Relaxed surfaces of MoHgB (Imma)

Miller indices refer to the conventional cell with roughly a = 3.0 Å, b = 3.0 Å, c = 18.6 Å. A slab's termination, or an adsorbate's site, needn't be the most stable one. Unless it was free, the lattice is the bulk crystal's, which may come from another functional.

A (001) slab (2 B, 2 Hg and 2 Mo atoms), relaxed in r2SCAN:
6
Lattice="3.0364 0 0 0 3.0712 0 0 0 21.303" pbc="T T F"
Hg 0 0.768 7.337
Mo 1.518 2.303 9.428
B 0 0.768 10.182
B 1.518 0.768 11.121
Mo 0 2.303 11.875
Hg 1.518 0.768 13.966

A (001) slab with O added as an adsorbate (8 B, 8 Hg, 8 Mo and 1 O atoms), relaxed in r2SCAN with the first 12 atoms held:
25
Lattice="0 6.1423 0 -6.0728 -3.0712 0 0 0 21.303" pbc="T T F"
Hg -3.036 0.768 6.087
Hg 0 0.768 6.087
Hg -3.036 3.839 6.087
Hg 0 3.839 6.087
Mo -4.555 -0.768 8.178
Mo -1.518 -0.768 8.178
Mo -4.555 2.303 8.178
Mo -1.518 2.303 8.178
B -3.036 0.768 8.932
B 0 0.768 8.932
B -3.036 3.839 8.932
B 0 3.839 8.932
B -4.569 0.762 9.858
B -1.503 0.762 9.857
B -4.515 3.834 9.881
B -1.557 3.834 9.88
Mo -6.07 -0.772 10.582
Mo -0.002 5.371 10.582
Mo -3.035 -0.671 10.732
Mo -3.036 2.201 10.713
O -3.036 0.821 12.075
Hg -4.778 -2.147 12.809
Hg -1.322 3.981 12.8
Hg -4.674 1.368 14.25
Hg -1.439 1.373 14.276

A (001) slab (8 B, 8 Hg and 8 Mo atoms), relaxed in r2SCAN with the first 12 atoms held:
24
Lattice="0 6.1423 0 -6.0728 -3.0712 0 0 0 21.303" pbc="T T F"
Hg -3.036 0.768 6.087
Hg 0 0.768 6.087
Hg -3.036 3.839 6.087
Hg 0 3.839 6.087
Mo -4.555 -0.768 8.178
Mo -1.518 -0.768 8.178
Mo -4.555 2.303 8.178
Mo -1.518 2.303 8.178
B -3.036 0.768 8.932
B 0 0.768 8.932
B -3.036 3.839 8.932
B 0 3.839 8.932
B -4.555 -2.304 9.865
B -4.555 0.768 9.866
B -1.518 0.768 9.866
B -1.518 3.839 9.866
Mo -3.036 -0.769 10.625
Mo -3.036 2.303 10.624
Mo 0 2.303 10.624
Mo 0 5.374 10.625
Hg -4.557 -2.304 12.709
Hg -4.551 0.767 12.708
Hg -1.521 0.759 12.709
Hg -1.516 3.83 12.71

A (001) slab (8 B, 8 Hg and 8 Mo atoms), relaxed in HSE06+D4 with the first 12 atoms held:
24
Lattice="0 6.1423 0 -6.0728 -3.0712 0 0 0 21.303" pbc="T T F"
Hg -3.036 0.768 6.087
Hg 0 0.768 6.087
Hg -3.036 3.839 6.087
Hg 0 3.839 6.087
Mo -4.555 -0.768 8.178
Mo -1.518 -0.768 8.178
Mo -4.555 2.303 8.178
Mo -1.518 2.303 8.178
B -3.036 0.768 8.932
B 0 0.768 8.932
B -3.036 3.839 8.932
B 0 3.839 8.932
B -4.555 -2.303 9.859
B -4.555 0.768 9.859
B -1.518 0.768 9.859
B -1.518 3.839 9.859
Mo -3.036 -0.768 10.588
Mo -3.036 2.303 10.588
Mo 0 2.303 10.588
Mo 0 5.375 10.588
Hg -4.555 -2.303 12.604
Hg -4.555 0.768 12.604
Hg -1.518 0.768 12.604
Hg -1.518 3.839 12.604
